Relaxed surfaces of Pt2Ru3 (R-3m)

Miller indices refer to the conventional cell with roughly a = 2.7 Å, c = 66.9 Å. A slab's termination, or an adsorbate's site, needn't be the most stable one. Unless it was free, the lattice is the bulk crystal's, which may come from another functional.

A (0001) slab (4 Pt and 6 Ru atoms), relaxed in r2SCAN with the first 6 atoms held:
10
Lattice="2.7162 0 0 -1.3581 2.3523 0 0 0 34.3098" pbc="T T F"
Ru 0 1.568 11.564
Ru 1.358 0.784 13.643
Pt 0 0 15.959
Ru 0 1.568 18.276
Ru 1.358 0.784 20.355
Ru 0 1.568 22.435
Pt 0 0 7.221
Ru 1.358 0.784 9.509
Pt 0 0 24.694
Pt 1.358 0.784 27.092
